Relaxed surfaces of FeRu (P63/mmc)

Miller indices refer to the conventional cell with roughly a = 2.7 Å, c = 8.4 Å. A slab's termination, or an adsorbate's site, needn't be the most stable one. Unless it was free, the lattice is the bulk crystal's, which may come from another functional.

A (0001) slab (16 Fe and 16 Ru atoms), relaxed in r2SCAN with the first 16 atoms held:
32
Lattice="4.7203 0 0 0 5.4178 0 0 0 28.6226" pbc="T T F"
Fe 2.36 1.394 11.268
Fe 0 2.67 11.268
Fe 2.36 4.103 11.268
Fe 0 5.378 11.268
Ru 3.165 0.028 13.297
Ru 0.805 1.327 13.297
Ru 3.165 2.737 13.297
Ru 0.805 4.035 13.297
Fe 2.36 1.394 15.326
Fe 0 2.67 15.326
Fe 2.36 4.103 15.326
Fe 0 5.378 15.326
Ru 1.555 0.028 17.355
Ru 3.916 1.327 17.355
Ru 1.555 2.737 17.355
Ru 3.916 4.035 17.355
Fe 2.367 1.368 7.267
Fe 0.007 2.695 7.267
Fe 2.367 4.077 7.267
Fe 0.007 5.404 7.267
Ru 1.568 0.018 9.216
Ru 3.928 1.336 9.216
Ru 1.568 2.727 9.216
Ru 3.928 4.045 9.216
Fe 2.36 1.385 19.393
Fe 0 2.678 19.393
Fe 2.36 4.094 19.393
Fe 0 5.387 19.393
Ru 3.167 0.017 21.335
Ru 0.807 1.337 21.335
Ru 3.167 2.726 21.335
Ru 0.807 4.046 21.335

A (10-11) slab (40 Fe and 40 Ru atoms), relaxed in r2SCAN:
80
Lattice="5.4178 0 0 0 16.904 0 0 0 25.7513" pbc="T T F"
Fe 1.291 16.213 7.423
Fe 4 16.213 7.423
Ru 2.705 5.36 8.212
Ru 5.414 5.36 8.212
Ru 1.365 13.875 8.22
Ru 4.074 13.875 8.22
Fe 1.331 3.204 8.369
Fe 4.04 3.204 8.369
Fe 2.667 11.687 8.354
Fe 5.376 11.687 8.354
Ru 2.697 1.057 8.568
Ru 5.406 1.057 8.568
Ru 1.329 9.585 8.6
Ru 4.038 9.585 8.6
Fe 1.369 7.137 9.416
Fe 4.078 7.137 9.416
Fe 2.675 15.572 9.554
Fe 5.384 15.572 9.554
Ru 1.32 4.754 10.37
Ru 4.029 4.754 10.37
Ru 0.027 13.187 10.399
Ru 2.736 13.187 10.399
Fe 1.378 11.016 10.618
Fe 4.087 11.016 10.618
Fe 2.682 2.604 10.654
Fe 5.391 2.604 10.654
Ru 1.33 0.437 10.817
Ru 4.039 0.437 10.817
Ru 0.011 8.842 10.777
Ru 2.72 8.842 10.777
Fe 2.662 6.465 11.728
Fe 5.371 6.465 11.728
Fe 1.399 14.92 11.763
Fe 4.108 14.92 11.763
Ru 0.029 4.107 12.701
Ru 2.738 4.107 12.701
Ru 1.331 12.535 12.686
Ru 4.04 12.535 12.686
Fe 1.398 1.933 12.895
Fe 4.107 1.933 12.895
Fe 2.665 10.357 12.856
Fe 5.374 10.357 12.856
Ru 1.326 8.184 13.05
Ru 4.035 8.184 13.05
Ru 0.023 16.659 13.065
Ru 2.732 16.659 13.065
Fe 1.401 5.825 14.023
Fe 4.11 5.825 14.023
Fe 2.664 14.275 13.988
Fe 5.373 14.275 13.988
Ru 0.025 11.854 14.934
Ru 2.734 11.854 14.934
Ru 1.343 3.449 14.974
Ru 4.052 3.449 14.974
Fe 2.685 1.274 15.133
Fe 5.394 1.274 15.133
Fe 1.381 9.687 15.098
Fe 4.09 9.687 15.098
Ru 0.035 7.536 15.382
Ru 2.744 7.536 15.382
Ru 1.327 16.008 15.352
Ru 4.036 16.008 15.352
Fe 1.389 13.623 16.198
Fe 4.098 13.623 16.198
Fe 2.694 5.154 16.335
Fe 5.403 5.154 16.335
Ru 0.025 2.706 17.151
Ru 2.734 2.706 17.151
Ru 1.366 11.233 17.183
Ru 4.075 11.233 17.183
Fe 1.397 0.604 17.397
Fe 4.106 0.604 17.397
Fe 0.024 9.087 17.383
Fe 2.732 9.087 17.383
Ru 1.358 6.93 17.54
Ru 4.067 6.93 17.54
Ru 2.698 15.319 17.531
Ru 5.407 15.319 17.531
Fe 0.064 12.981 18.329
Fe 2.773 12.981 18.329

A (10-12) slab (24 Fe and 24 Ru atoms), relaxed in r2SCAN:
48
Lattice="5.4178 0 0 0 9.3887 0 0 0 25.2698" pbc="T T F"
Ru 0.024 2.583 7.305
Ru 2.733 2.583 7.305
Fe 1.383 4.69 7.549
Fe 4.092 4.69 7.549
Fe 2.699 9.352 7.596
Fe 5.408 9.352 7.596
Ru 0.003 6.848 7.909
Ru 2.712 6.848 7.909
Ru 1.342 1.336 9.213
Ru 4.051 1.336 9.213
Fe 2.679 3.504 9.6
Fe 5.388 3.504 9.6
Fe 1.389 8.199 9.6
Fe 4.098 8.199 9.6
Ru 1.326 5.667 9.868
Ru 4.035 5.667 9.868
Ru 0.029 0.164 11.302
Ru 2.738 0.164 11.302
Fe 1.388 2.317 11.615
Fe 4.097 2.317 11.615
Fe 2.663 7 11.616
Fe 5.372 7 11.616
Ru 0.018 4.477 11.957
Ru 2.727 4.477 11.957
Ru 1.336 8.367 13.313
Ru 4.045 8.367 13.313
Fe 2.675 1.139 13.655
Fe 5.384 1.139 13.655
Fe 1.401 5.844 13.654
Fe 4.109 5.844 13.654
Ru 1.325 3.292 13.968
Ru 4.034 3.292 13.968
Ru 0.029 7.178 15.402
Ru 2.737 7.178 15.402
Fe 2.674 4.645 15.669
Fe 5.383 4.645 15.669
Fe 1.384 9.34 15.67
Fe 4.093 9.34 15.67
Ru 0.012 2.12 16.057
Ru 2.721 2.12 16.057
Ru 1.352 5.997 17.361
Ru 4.061 5.997 17.361
Fe 1.364 3.492 17.674
Fe 4.073 3.492 17.674
Fe 2.68 8.154 17.721
Fe 5.389 8.154 17.721
Ru 1.33 0.873 17.965
Ru 4.039 0.873 17.965
